Relaxed point defects in MoW6Si14N28 (R3)

Each is one defect in a periodic cell, named by the atoms that it adds and removes. Nearby atoms may have rearranged, and its site needn't be the most stable one. Unless it was free, the lattice is the bulk crystal's, which may come from another functional.

One interstitial W atom (Mo3N84Si42W19, charge +2, atomic moments summing to 1.7 μB), loosely relaxed in r2SCAN+rVV10:
148
Lattice="0 -4.4196 9.9396 -11.4823 -6.6293 0 0 -13.2587 0" pbc="T T T"
W -8.746 -16.411 0.005
Mo -11.479 -15.469 0.001
Mo -7.661 -8.837 0.009
W -2.719 -7.889 0.025
W -8.213 -5.993 0.031
W -0.55 -5.994 0.01
W -3.279 -5.042 0.035
W -6.014 -4.098 0.031
W -1.088 -3.15 0.003
W -5.468 -6.942 0.063
N -5.471 -11.37 1.094
N -4.929 -14.176 1.222
N -0.004 -13.257 1.247
N -7.643 -13.245 1.226
N -2.751 -12.311 1.219
N -8.195 -10.436 1.235
N -0.56 -10.429 1.243
N -3.282 -9.488 1.241
N -2.178 -1.886 1.247
N -9.307 -17.984 1.262
N -7.104 -16.082 1.256
N -9.83 -15.147 1.252
N -10.386 -12.315 1.253
N -10.928 -9.466 1.251
N -6.002 -8.548 1.266
N -8.762 -7.571 1.261
N -1.092 -7.569 1.265
N -3.819 -6.629 1.294
N -6.57 -5.677 1.293
N -1.637 -4.723 1.268
N -4.376 -3.783 1.27
Si -5.471 -11.363 2.719
Si -4.903 -14.224 2.945
Si -2.715 -12.333 2.943
Si -11.479 -19.889 2.983
Si -9.301 -17.988 2.997
Si -4.37 -17.043 3.004
Si -7.111 -16.093 2.99
Si -9.849 -15.152 2.987
Si -2.178 -15.158 2.982
Si -7.685 -13.263 2.95
Si -10.399 -12.313 2.989
Si -8.233 -10.423 2.957
Si -0.549 -10.416 2.977
Si -10.937 -9.469 2.987
Si -3.269 -9.443 2.966
Si -6.007 -8.495 2.985
Si -8.752 -7.573 2.995
Si -1.091 -7.57 3
Si -3.82 -6.615 3.027
Si -6.564 -5.671 3.025
Si -1.637 -4.731 3.004
N -6.005 -12.91 3.428
N -3.862 -11.057 3.428
N -6.542 -10.131 3.441
N -9.844 -19.569 3.486
N -7.662 -17.665 3.497
N -10.398 -16.727 3.481
N -5.468 -15.772 3.482
N -8.204 -14.828 3.479
N -0.544 -14.835 3.48
N -10.934 -13.889 3.489
N -3.282 -13.887 3.469
N -8.748 -11.997 3.48
N -1.101 -11.996 3.468
N -11.477 -11.045 3.487
N -9.291 -9.158 3.481
N -1.644 -9.155 3.481
N -4.372 -8.211 3.503
N -7.109 -7.262 3.499
N -2.18 -6.308 3.506
N -4.921 -5.358 3.512
N -2.731 -3.467 3.492
W -5.468 -11.366 4.998
N -8.201 -19.263 6.45
N -6.019 -17.367 6.424
N -8.756 -16.415 6.446
N -1.087 -16.413 6.44
N -3.822 -15.466 6.424
N -9.3 -13.568 6.448
N -1.629 -13.569 6.448
N -5.47 -6.954 6.448
N -3.279 -5.056 6.438
N -10.383 -21.15 6.459
N -10.934 -18.311 6.464
N -6.569 -14.512 6.455
N -4.388 -12.604 6.508
N -7.085 -11.669 6.51
N -9.842 -10.726 6.456
N -2.187 -10.733 6.494
N -4.932 -9.818 6.52
N -7.653 -8.843 6.49
N -0.003 -8.839 6.465
N -2.734 -7.896 6.463
N -0.546 -5.996 6.454
Si -9.839 -19.573 6.95
Si -4.92 -18.625 6.918
Si -7.659 -17.68 6.92
Si -10.392 -16.732 6.949
Si -2.726 -16.736 6.913
Si -5.465 -15.794 6.901
Si -8.219 -14.841 6.934
Si -0.539 -14.84 6.94
Si -10.942 -13.888 6.947
Si -3.251 -13.913 6.932
Si -2.184 -6.31 6.943
Si -0.004 -4.418 6.94
Si -8.783 -11.997 6.955
Si -1.078 -12 6.965
Si -9.307 -9.15 6.963
Si -1.633 -9.145 6.969
Si -4.365 -8.181 6.963
Si -7.109 -7.251 6.957
Si -6.036 -12.995 7.062
Si -3.77 -11.039 7.088
Si -6.6 -10.06 7.089
N -5.47 -15.773 8.627
N -9.294 -22.412 8.698
N -7.101 -20.525 8.692
N -9.831 -19.573 8.687
N -4.927 -18.632 8.654
N -7.666 -17.686 8.658
N -10.398 -16.735 8.687
N -2.721 -16.738 8.651
N -8.222 -14.833 8.668
N -0.547 -14.843 8.677
N -10.932 -13.887 8.685
N -3.273 -13.864 8.664
N -6.006 -12.914 8.738
N -8.741 -11.978 8.687
N -1.101 -11.985 8.699
N -11.478 -11.046 8.679
N -1.649 -9.15 8.703
N -4.384 -8.238 8.693
N -2.174 -6.318 8.68
N -3.833 -11.045 8.767
N -6.559 -10.108 8.767
W -10.941 -22.726 9.937
W -6.558 -18.936 9.919
W -9.297 -17.998 9.93
W -1.635 -17.999 9.923
W -4.367 -17.054 9.867
W -7.128 -16.1 9.874
W -9.848 -15.157 9.933
W -2.185 -15.157 9.915
W -4.907 -14.197 9.9
W -10.388 -12.306 9.937
Mo -3.826 -6.63 9.93

One interstitial W atom (Mo3N84Si42W19, charge +1, atomic moments summing to 0.8 μB), loosely relaxed in r2SCAN+rVV10:
148
Lattice="0 -4.4196 9.9396 -11.4823 -6.6293 0 0 -13.2587 0" pbc="T T T"
W -10.942 -18.309 0.004
W -8.743 -16.41 0.005
Mo -11.479 -15.467 0.003
W -10.391 -7.888 0.004
W -2.723 -7.89 0.017
W -5.467 -6.949 0.024
W -8.213 -5.993 0.023
W -0.549 -5.994 0.007
W -3.282 -5.042 0.025
W -6.013 -4.101 0.024
W -1.089 -3.153 0.005
N -5.472 -11.356 1.12
N -4.93 -14.18 1.229
N -7.646 -13.245 1.229
N -2.75 -12.313 1.232
N -8.195 -10.428 1.231
N -3.284 -9.485 1.242
N -6.003 -8.541 1.244
N -9.304 -17.985 1.262
N -7.102 -16.085 1.256
N -9.83 -15.148 1.253
N -0.005 -13.259 1.255
N -10.387 -12.315 1.252
N -0.556 -10.428 1.25
N -10.929 -9.47 1.255
N -8.757 -7.573 1.257
N -1.095 -7.569 1.262
N -3.825 -6.632 1.277
N -6.566 -5.685 1.277
N -1.64 -4.728 1.265
N -4.377 -3.787 1.267
N -2.178 -1.89 1.253
Si -5.47 -11.362 2.763
Si -11.479 -19.893 2.989
Si -9.299 -17.991 2.996
Si -4.371 -17.048 3
Si -7.11 -16.096 2.989
Si -9.849 -15.154 2.986
Si -2.181 -15.161 2.987
Si -4.908 -14.225 2.954
Si -7.681 -13.266 2.955
Si -10.398 -12.316 2.987
Si -2.719 -12.333 2.958
Si -8.228 -10.423 2.957
Si -0.55 -10.42 2.983
Si -10.938 -9.474 2.989
Si -3.275 -9.456 2.969
Si -6.01 -8.508 2.971
Si -8.75 -7.578 2.989
Si -1.094 -7.574 2.995
Si -3.825 -6.624 3.009
Si -6.563 -5.678 3.008
Si -1.64 -4.736 2.999
N -6.01 -12.925 3.428
N -3.852 -11.064 3.445
N -6.553 -10.126 3.447
N -9.841 -19.573 3.485
N -7.658 -17.672 3.49
N -10.396 -16.73 3.483
N -5.467 -15.78 3.481
N -8.206 -14.833 3.478
N -0.544 -14.84 3.483
N -10.937 -13.892 3.486
N -3.282 -13.894 3.474
N -8.751 -11.999 3.474
N -1.097 -12.001 3.477
N -11.481 -11.05 3.485
N -9.294 -9.16 3.479
N -1.645 -9.157 3.481
N -4.376 -8.213 3.491
N -7.108 -7.266 3.487
N -2.185 -6.313 3.497
N -4.922 -5.365 3.501
N -2.732 -3.473 3.49
W -5.48 -11.401 5.062
N -6.015 -17.362 6.433
N -8.755 -16.409 6.447
N -3.816 -15.47 6.438
N -6.573 -14.526 6.439
N -3.279 -5.055 6.449
N -10.38 -21.146 6.462
N -8.199 -19.252 6.452
N -10.927 -18.308 6.464
N -1.093 -16.412 6.451
N -9.308 -13.564 6.455
N -1.607 -13.577 6.455
N -4.301 -12.63 6.534
N -7.167 -11.633 6.535
N -9.867 -10.717 6.463
N -2.167 -10.725 6.483
N -4.927 -9.797 6.531
N -7.663 -8.822 6.484
N 0 -8.834 6.467
N -2.732 -7.891 6.466
N -5.469 -6.945 6.454
N -0.55 -5.995 6.462
Si -4.922 -18.62 6.928
Si -7.656 -17.67 6.925
Si -10.389 -16.728 6.949
Si -2.73 -16.735 6.927
Si -5.466 -15.78 6.908
Si -8.21 -14.829 6.931
Si -0.531 -14.842 6.949
Si -3.232 -13.915 6.948
Si -6.019 -12.949 6.92
Si -9.836 -19.569 6.951
Si -10.942 -13.886 6.951
Si -8.8 -11.985 6.965
Si -1.075 -12 6.961
Si -9.306 -9.149 6.962
Si -1.631 -9.143 6.966
Si -4.367 -8.183 6.963
Si -7.109 -7.244 6.956
Si -2.187 -6.31 6.951
Si -0.014 -4.415 6.951
Si -3.762 -11.05 7.05
Si -6.612 -10.06 7.058
N -5.469 -15.774 8.637
N -9.298 -22.41 8.699
N -7.1 -20.52 8.692
N -9.83 -19.573 8.688
N -4.927 -18.626 8.664
N -7.663 -17.682 8.662
N -10.396 -16.735 8.686
N -2.723 -16.739 8.664
N -8.221 -14.835 8.666
N -0.544 -14.847 8.686
N -10.935 -13.886 8.689
N -3.256 -13.88 8.678
N -6.003 -12.919 8.666
N -8.761 -11.976 8.696
N -1.099 -11.986 8.696
N -3.822 -11.04 8.745
N -6.564 -10.097 8.749
N -1.647 -9.148 8.701
N -4.383 -8.227 8.695
N -2.174 -6.315 8.687
N -0.002 -4.419 8.689
W -6.56 -18.933 9.924
W -9.297 -17.997 9.931
W -1.638 -17.999 9.934
W -4.369 -17.05 9.885
W -7.125 -16.096 9.884
W -9.847 -15.156 9.933
W -2.182 -15.162 9.928
W -4.91 -14.188 9.888
Mo -7.655 -13.253 9.926
Mo -3.825 -6.628 9.936

One interstitial Mo atom (Mo4N84Si42W18, charge +2, atomic moments summing to 1.7 μB), loosely relaxed in r2SCAN+rVV10:
148
Lattice="0 -4.4196 9.9396 -11.4823 -6.6293 0 0 -13.2587 0" pbc="T T T"
W -8.745 -16.41 0.005
Mo -11.48 -15.466 0.001
Mo -7.663 -8.838 0.01
W -2.72 -7.89 0.025
W -8.215 -5.992 0.032
W -0.548 -5.994 0.01
W -3.281 -5.039 0.036
W -6.013 -4.099 0.033
W -1.087 -3.151 0.002
W -5.466 -6.941 0.066
N -5.47 -11.37 1.096
N -4.928 -14.179 1.22
N -0.004 -13.257 1.247
N -7.645 -13.246 1.224
N -2.75 -12.312 1.217
N -8.198 -10.437 1.233
N -0.559 -10.427 1.243
N -3.28 -9.488 1.24
N -2.178 -1.885 1.246
N -9.308 -17.983 1.262
N -7.103 -16.082 1.256
N -9.83 -15.148 1.253
N -10.385 -12.315 1.253
N -10.929 -9.466 1.252
N -6.003 -8.547 1.265
N -8.763 -7.571 1.262
N -1.093 -7.568 1.266
N -3.817 -6.629 1.295
N -6.571 -5.677 1.294
N -1.637 -4.723 1.268
N -4.376 -3.782 1.271
Si -5.47 -11.364 2.724
Si -4.904 -14.226 2.943
Si -7.686 -13.265 2.948
Si -2.714 -12.333 2.94
Si -11.479 -19.889 2.983
Si -9.301 -17.987 2.998
Si -4.37 -17.043 3.006
Si -7.111 -16.094 2.99
Si -9.849 -15.152 2.987
Si -2.179 -15.157 2.981
Si -10.398 -12.313 2.989
Si -8.233 -10.422 2.956
Si -0.548 -10.415 2.977
Si -10.937 -9.469 2.988
Si -3.267 -9.443 2.964
Si -6.008 -8.494 2.984
Si -8.753 -7.572 2.996
Si -1.09 -7.569 3
Si -3.82 -6.616 3.028
Si -6.564 -5.671 3.026
Si -1.637 -4.73 3.004
N -6.006 -12.914 3.419
N -3.858 -11.057 3.42
N -6.545 -10.128 3.432
N -9.844 -19.569 3.486
N -7.662 -17.665 3.498
N -10.398 -16.726 3.482
N -5.468 -15.772 3.482
N -8.203 -14.828 3.479
N -0.544 -14.835 3.48
N -10.934 -13.888 3.489
N -3.283 -13.886 3.467
N -8.746 -11.997 3.478
N -1.1 -11.995 3.468
N -11.477 -11.045 3.487
N -9.291 -9.157 3.481
N -1.643 -9.155 3.481
N -4.372 -8.212 3.502
N -7.11 -7.262 3.5
N -2.18 -6.308 3.507
N -4.921 -5.359 3.513
N -2.731 -3.466 3.492
Mo -5.467 -11.365 4.986
N -8.201 -19.263 6.45
N -6.018 -17.366 6.425
N -8.755 -16.415 6.446
N -1.087 -16.413 6.44
N -3.823 -15.465 6.426
N -9.299 -13.568 6.449
N -1.631 -13.568 6.449
N -5.47 -6.955 6.449
N -3.279 -5.056 6.438
N -10.383 -21.15 6.458
N -10.934 -18.311 6.463
N -6.568 -14.509 6.457
N -4.391 -12.602 6.508
N -7.081 -11.67 6.51
N -9.84 -10.727 6.456
N -2.191 -10.733 6.495
N -4.933 -9.821 6.521
N -7.651 -8.846 6.492
N -0.004 -8.839 6.465
N -2.735 -7.897 6.463
N -0.546 -5.996 6.453
Si -9.84 -19.573 6.949
Si -4.92 -18.626 6.918
Si -7.659 -17.68 6.921
Si -10.392 -16.732 6.948
Si -2.726 -16.736 6.913
Si -5.466 -15.793 6.904
Si -8.219 -14.84 6.935
Si -0.539 -14.839 6.94
Si -10.942 -13.888 6.946
Si -3.253 -13.911 6.933
Si -2.184 -6.31 6.942
Si -0.004 -4.418 6.939
Si -8.781 -11.997 6.956
Si -1.079 -12 6.965
Si -9.306 -9.151 6.964
Si -1.633 -9.145 6.969
Si -4.365 -8.183 6.963
Si -7.109 -7.252 6.958
Si -6.036 -12.993 7.07
Si -3.772 -11.039 7.093
Si -6.599 -10.062 7.095
N -5.469 -15.773 8.63
N -9.295 -22.411 8.698
N -7.1 -20.526 8.693
N -9.831 -19.575 8.686
N -4.927 -18.633 8.653
N -7.667 -17.686 8.658
N -10.397 -16.735 8.686
N -2.722 -16.738 8.651
N -8.222 -14.834 8.669
N -0.546 -14.842 8.677
N -10.932 -13.886 8.683
N -3.272 -13.865 8.665
N -6.007 -12.914 8.744
N -8.741 -11.977 8.688
N -1.102 -11.984 8.699
N -11.477 -11.046 8.678
N -1.65 -9.151 8.704
N -4.385 -8.237 8.694
N -2.174 -6.318 8.679
N -3.833 -11.045 8.77
N -6.559 -10.109 8.771
W -10.943 -22.726 9.937
W -6.559 -18.935 9.918
W -9.3 -18 9.929
W -1.633 -17.999 9.922
W -4.368 -17.057 9.868
W -7.127 -16.101 9.876
W -9.851 -15.156 9.932
W -2.182 -15.158 9.915
W -4.906 -14.195 9.903
W -10.388 -12.307 9.937
Mo -3.824 -6.63 9.929

One interstitial Mo atom (Mo4N84Si42W18, charge +1, atomic moments summing to 0.9 μB), loosely relaxed in r2SCAN+rVV10:
148
Lattice="0 -4.4196 9.9396 -11.4823 -6.6293 0 0 -13.2587 0" pbc="T T T"
W -10.941 -18.306 0.003
W -8.747 -16.411 0.005
Mo -11.476 -15.469 0.002
W -10.394 -7.887 0.003
W -2.718 -7.886 0.02
W -5.469 -6.946 0.032
W -8.213 -5.992 0.027
W -0.551 -5.994 0.007
W -3.278 -5.044 0.027
W -6.015 -4.097 0.025
W -1.088 -3.151 0.004
N -5.473 -11.36 1.125
N -4.929 -14.181 1.227
N -7.648 -13.248 1.227
N -2.747 -12.316 1.229
N -8.198 -10.43 1.229
N -0.557 -10.428 1.25
N -3.282 -9.482 1.24
N -6.002 -8.541 1.245
N -9.305 -17.985 1.263
N -7.105 -16.084 1.256
N -9.83 -15.147 1.253
N -0.004 -13.257 1.254
N -10.388 -12.316 1.251
N -10.929 -9.47 1.254
N -8.759 -7.573 1.257
N -1.092 -7.569 1.262
N -3.824 -6.631 1.278
N -6.567 -5.682 1.279
N -1.637 -4.726 1.265
N -4.377 -3.788 1.266
N -2.179 -1.889 1.252
Si -5.47 -11.362 2.772
Si -11.479 -19.892 2.989
Si -9.299 -17.991 2.996
Si -4.371 -17.048 2.999
Si -7.11 -16.096 2.99
Si -9.849 -15.154 2.986
Si -2.181 -15.16 2.985
Si -4.909 -14.225 2.951
Si -7.68 -13.267 2.953
Si -10.397 -12.315 2.986
Si -2.719 -12.332 2.955
Si -8.227 -10.422 2.955
Si -0.55 -10.419 2.982
Si -10.938 -9.473 2.988
Si -3.274 -9.456 2.967
Si -6.01 -8.507 2.972
Si -8.75 -7.577 2.99
Si -1.093 -7.574 2.995
Si -3.825 -6.624 3.01
Si -6.563 -5.678 3.01
Si -1.639 -4.735 2.999
N -6.012 -12.932 3.419
N -3.846 -11.061 3.432
N -6.557 -10.121 3.436
N -9.842 -19.572 3.485
N -7.659 -17.671 3.491
N -10.396 -16.73 3.483
N -5.467 -15.78 3.481
N -8.206 -14.833 3.478
N -0.545 -14.839 3.482
N -10.937 -13.891 3.485
N -3.283 -13.893 3.471
N -8.749 -11.999 3.473
N -1.097 -12 3.475
N -11.48 -11.05 3.485
N -9.294 -9.159 3.478
N -1.644 -9.156 3.48
N -4.375 -8.214 3.49
N -7.108 -7.265 3.488
N -2.184 -6.313 3.497
N -4.921 -5.365 3.501
N -2.732 -3.472 3.49
Mo -5.48 -11.397 5.05
N -6.015 -17.361 6.433
N -8.754 -16.409 6.448
N -3.816 -15.468 6.439
N -6.57 -14.52 6.442
N -3.279 -5.054 6.448
N -10.381 -21.147 6.461
N -8.199 -19.253 6.452
N -10.929 -18.308 6.463
N -1.092 -16.412 6.45
N -9.306 -13.564 6.456
N -1.612 -13.576 6.456
N -4.317 -12.629 6.54
N -7.153 -11.641 6.54
N -9.861 -10.72 6.463
N -2.172 -10.726 6.484
N -4.928 -9.798 6.534
N -7.661 -8.826 6.485
N -0.001 -8.835 6.466
N -2.734 -7.892 6.467
N -5.469 -6.946 6.455
N -0.55 -5.995 6.46
Si -4.921 -18.62 6.928
Si -7.656 -17.671 6.925
Si -10.389 -16.728 6.948
Si -2.729 -16.735 6.927
Si -5.466 -15.78 6.91
Si -8.21 -14.829 6.932
Si -0.533 -14.841 6.948
Si -6.018 -12.951 6.943
Si -2.187 -6.31 6.95
Si -0.012 -4.415 6.949
Si -9.837 -19.57 6.95
Si -10.942 -13.886 6.95
Si -3.237 -13.913 6.951
Si -8.794 -11.987 6.968
Si -1.077 -11.999 6.96
Si -9.306 -9.149 6.962
Si -1.632 -9.144 6.965
Si -4.368 -8.184 6.965
Si -7.109 -7.246 6.956
Si -3.768 -11.049 7.053
Si -6.608 -10.062 7.063
N -5.47 -15.775 8.639
N -9.297 -22.411 8.698
N -7.102 -20.521 8.692
N -9.829 -19.573 8.686
N -4.927 -18.626 8.663
N -7.663 -17.683 8.662
N -10.397 -16.735 8.685
N -2.722 -16.739 8.664
N -8.22 -14.834 8.667
N -0.545 -14.846 8.685
N -10.934 -13.886 8.688
N -3.257 -13.877 8.681
N -6.003 -12.92 8.68
N -8.761 -11.976 8.698
N -1.098 -11.986 8.696
N -3.824 -11.041 8.748
N -1.646 -9.148 8.7
N -4.382 -8.229 8.698
N -2.175 -6.316 8.685
N 0 -4.417 8.687
N -6.564 -10.098 8.752
W -6.559 -18.936 9.922
W -9.297 -17.996 9.93
W -1.635 -18.001 9.932
W -4.369 -17.05 9.883
W -7.128 -16.097 9.884
W -9.847 -15.158 9.932
W -2.183 -15.161 9.926
W -4.91 -14.194 9.893
Mo -7.656 -13.252 9.93
Mo -3.826 -6.629 9.934

N in place of one Si atom (Mo3N85Si41W18, charge +1), loosely relaxed in r2SCAN+rVV10:
147
Lattice="0 -4.4196 9.9396 -11.4823 -6.6293 0 0 -13.2587 0" pbc="T T T"
W -10.937 -18.297 0.016
W -8.745 -16.407 0.001
W -1.638 -13.566 0.005
W -4.377 -12.621 0.005
W -2.184 -10.732 0.024
W -4.906 -9.781 0.013
Mo -7.639 -8.829 0
Mo -0.002 -8.83 0.032
W -2.718 -7.886 0.034
W -5.454 -6.944 0.004
W -8.193 -5.987 0.007
W -6.012 -4.101 0.004
N -11.472 -19.888 1.249
N -9.836 -15.142 1.235
N -4.933 -14.196 1.247
N -7.667 -13.253 1.236
N -10.383 -12.288 1.207
N -5.481 -11.363 1.248
N -8.203 -10.423 1.238
N -10.921 -9.457 1.228
N -8.744 -7.561 1.247
N -3.813 -6.622 1.241
N -1.633 -4.707 1.209
N -4.372 -3.794 1.243
N -2.176 -1.891 1.24
N -9.293 -17.983 1.256
N -7.112 -16.089 1.254
N -2.738 -12.32 1.26
N -0.558 -10.427 1.276
N -3.27 -9.476 1.276
N -5.993 -8.521 1.255
N -1.081 -7.513 1.327
N -6.546 -5.683 1.258
N -0.998 -7.296 2.733
Si -10.415 -12.264 2.933
Si -1.596 -4.71 2.938
Si -11.479 -19.895 2.988
Si -9.297 -17.994 2.996
Si -4.37 -17.068 2.979
Si -7.144 -16.1 2.993
Si -9.953 -15.168 2.95
Si -2.185 -15.161 2.983
Si -4.938 -14.225 2.985
Si -7.692 -13.275 2.972
Si -2.743 -12.333 3.006
Si -5.488 -11.391 2.987
Si -8.206 -10.417 2.978
Si -0.603 -10.43 3.041
Si -3.243 -9.519 3.042
Si -10.919 -9.44 2.967
Si -5.996 -8.536 2.994
Si -8.73 -7.567 2.986
Si -3.748 -6.706 2.96
Si -6.523 -5.697 2.998
N -11.151 -13.835 3.293
N -1.987 -6.401 3.306
N -9.836 -19.576 3.479
N -7.642 -17.693 3.481
N -10.411 -16.743 3.481
N -5.485 -15.808 3.471
N -8.292 -14.835 3.465
N -0.544 -14.845 3.47
N -3.296 -13.923 3.476
N -6.053 -12.972 3.468
N -1.099 -12.054 3.488
N -8.785 -12.006 3.46
N -3.87 -11.102 3.485
N -11.469 -11.009 3.451
N -6.571 -10.115 3.473
N -9.285 -9.146 3.466
N -4.356 -8.234 3.484
N -7.089 -7.268 3.482
N -4.844 -5.412 3.472
N -2.721 -3.501 3.464
N -1.702 -9.336 3.644
N -10.388 -21.147 6.475
N -8.2 -19.253 6.466
N -10.936 -18.305 6.47
N -6.009 -17.355 6.464
N -8.741 -16.409 6.454
N -1.09 -16.406 6.478
N -11.471 -15.455 6.455
N -3.82 -15.461 6.479
N -6.554 -14.515 6.464
N -9.29 -13.564 6.457
N -1.634 -13.568 6.489
N -4.365 -12.626 6.475
N -7.101 -11.677 6.47
N -9.837 -10.726 6.469
N -2.182 -10.735 6.48
N -4.915 -9.784 6.472
N -7.651 -8.836 6.473
N -2.737 -7.876 6.463
N -5.466 -6.938 6.468
N -0.542 -5.985 6.464
N -3.275 -5.042 6.466
Si -7.651 -17.673 6.942
Si -10.384 -16.723 6.93
Si -8.195 -14.83 6.941
Si -10.932 -13.879 6.94
Si -1.637 -9.144 6.91
Si -4.372 -8.201 6.949
Si -9.842 -19.567 6.953
Si -4.918 -18.619 6.952
Si -2.729 -16.724 6.963
Si -5.462 -15.777 6.954
Si -0.543 -14.83 6.972
Si -3.273 -13.884 6.97
Si -6.006 -12.939 6.957
Si -8.741 -11.987 6.953
Si -1.09 -11.99 6.97
Si -11.477 -11.039 6.957
Si -3.82 -11.047 6.955
Si -6.555 -10.098 6.956
Si -9.292 -9.148 6.959
Si -7.105 -7.256 6.953
Si -2.182 -6.305 6.95
N -9.298 -22.403 8.698
N -7.104 -20.515 8.692
N -9.84 -19.567 8.691
N -4.926 -18.609 8.691
N -7.652 -17.673 8.682
N -10.382 -16.719 8.671
N -2.732 -16.727 8.703
N -5.464 -15.773 8.694
N -8.194 -14.832 8.681
N -0.551 -14.835 8.712
N -10.921 -13.869 8.681
N -3.265 -13.879 8.712
N -5.988 -12.938 8.697
N -8.742 -11.975 8.692
N -1.094 -11.981 8.718
N -3.815 -11.051 8.697
N -11.477 -11.035 8.697
N -6.554 -10.102 8.697
N -1.637 -9.134 8.667
N -4.38 -8.21 8.69
N -2.176 -6.296 8.691
Mo -3.829 -19.879 9.937
W -6.561 -18.933 9.936
W -9.293 -17.992 9.92
W -7.107 -16.092 9.931
W -9.826 -15.138 9.918
W -10.376 -12.295 9.934
W -0.534 -10.379 9.923
W -3.282 -9.462 9.924
W -1.087 -7.556 9.921

N in place of one Si atom (Mo3N85Si41W18, charge -1), loosely relaxed in r2SCAN+rVV10:
147
Lattice="0 -4.4196 9.9396 -11.4823 -6.6293 0 0 -13.2587 0" pbc="T T T"
W -10.941 -18.299 0.016
W -8.748 -16.409 0.006
W -1.636 -13.572 0.001
W -4.375 -12.622 0.005
W -2.185 -10.731 0.03
W -4.903 -9.786 0.018
Mo -0.004 -8.821 0.042
W -2.716 -7.88 0.046
W -5.453 -6.946 0.011
W -8.197 -5.99 0.004
W -6.011 -4.106 0.005
N -11.473 -19.893 1.248
N -7.667 -13.257 1.24
N -10.394 -12.288 1.202
N -5.484 -11.369 1.25
N -8.208 -10.424 1.237
N -10.922 -9.461 1.231
N -8.745 -7.565 1.247
N -1.625 -4.71 1.204
N -4.373 -3.797 1.247
N -2.17 -1.894 1.242
N -9.293 -17.988 1.26
N -7.111 -16.092 1.257
N -9.838 -15.141 1.25
N -4.932 -14.199 1.251
N -2.737 -12.325 1.264
N -0.554 -10.431 1.282
N -3.273 -9.476 1.284
N -5.997 -8.525 1.257
N -1.05 -7.43 1.318
N -3.811 -6.623 1.257
N -6.55 -5.686 1.261
N -0.852 -6.878 2.648
Si -10.449 -12.299 2.934
Si -1.594 -4.752 2.938
Si -9.304 -18.002 2.996
Si -4.361 -17.077 2.981
Si -7.145 -16.105 2.995
Si -9.971 -15.177 2.974
Si -2.185 -15.17 2.978
Si -4.939 -14.229 2.986
Si -7.706 -13.279 2.975
Si 0 -13.271 2.985
Si -2.743 -12.333 3.009
Si -5.489 -11.397 2.987
Si -8.215 -10.43 2.972
Si -10.925 -9.456 2.969
Si -5.997 -8.548 2.992
Si -8.732 -7.577 2.98
Si -3.739 -6.723 2.984
Si -6.521 -5.703 2.999
Si -0.623 -10.412 3.057
Si -3.215 -9.517 3.06
N -11.099 -13.863 3.389
N -8.792 -12.006 3.449
N -2.043 -6.383 3.4
N -9.835 -19.588 3.476
N -7.645 -17.701 3.481
N -10.41 -16.766 3.486
N -5.484 -15.814 3.474
N -8.29 -14.846 3.47
N -0.544 -14.849 3.468
N -3.297 -13.928 3.477
N -6.058 -12.979 3.47
N -1.097 -12.062 3.487
N -3.876 -11.11 3.485
N -11.469 -11.007 3.471
N -6.579 -10.124 3.472
N -9.286 -9.152 3.465
N -4.369 -8.251 3.489
N -7.092 -7.276 3.481
N -4.852 -5.419 3.478
N -2.717 -3.501 3.456
N -1.696 -9.321 3.641
N -8.737 -16.411 6.441
N -11.471 -15.458 6.443
N -9.288 -13.565 6.447
N -2.743 -7.874 6.448
N -10.389 -21.149 6.478
N -8.203 -19.256 6.467
N -10.936 -18.31 6.466
N -6.01 -17.356 6.461
N -1.091 -16.406 6.479
N -3.821 -15.46 6.48
N -6.552 -14.515 6.46
N -1.635 -13.573 6.484
N -4.365 -12.628 6.477
N -7.099 -11.679 6.467
N -9.837 -10.726 6.466
N -2.185 -10.741 6.476
N -4.915 -9.787 6.472
N -7.651 -8.838 6.474
N -5.47 -6.939 6.466
N -0.543 -5.984 6.457
N -3.279 -5.04 6.46
Si -7.652 -17.674 6.943
Si -10.384 -16.723 6.921
Si -8.196 -14.832 6.937
Si -10.933 -13.881 6.93
Si -1.64 -9.143 6.893
Si -4.372 -8.202 6.948
Si -2.184 -6.306 6.941
Si -9.844 -19.569 6.962
Si -4.918 -18.619 6.953
Si -2.73 -16.725 6.965
Si -5.463 -15.778 6.957
Si -0.545 -14.831 6.98
Si -3.272 -13.885 6.979
Si -6.004 -12.941 6.96
Si -8.742 -11.99 6.95
Si -1.092 -11.993 6.968
Si -11.478 -11.041 6.955
Si -3.819 -11.049 6.961
Si -6.555 -10.101 6.959
Si -9.293 -9.15 6.963
Si -7.107 -7.257 6.958
N -1.652 -9.125 8.642
N -9.299 -22.403 8.697
N -7.106 -20.518 8.692
N -9.842 -19.571 8.695
N -4.927 -18.611 8.686
N -7.652 -17.676 8.677
N -10.367 -16.722 8.651
N -2.732 -16.727 8.698
N -5.464 -15.776 8.69
N -8.193 -14.836 8.67
N -0.552 -14.832 8.716
N -10.92 -13.869 8.664
N -3.262 -13.879 8.715
N -5.985 -12.939 8.694
N -8.743 -11.977 8.683
N -1.098 -11.987 8.706
N -3.815 -11.056 8.698
N -11.478 -11.034 8.689
N -6.554 -10.106 8.694
N -4.383 -8.211 8.683
N -2.178 -6.296 8.675
Mo -3.826 -19.882 9.935
W -6.56 -18.936 9.937
W -9.296 -17.99 9.923
W -7.112 -16.095 9.93
W -9.833 -15.142 9.91
Mo -7.642 -13.253 9.934
W -10.377 -12.298 9.928
W -0.539 -10.379 9.879
W -3.279 -9.461 9.926
W -1.084 -7.559 9.91
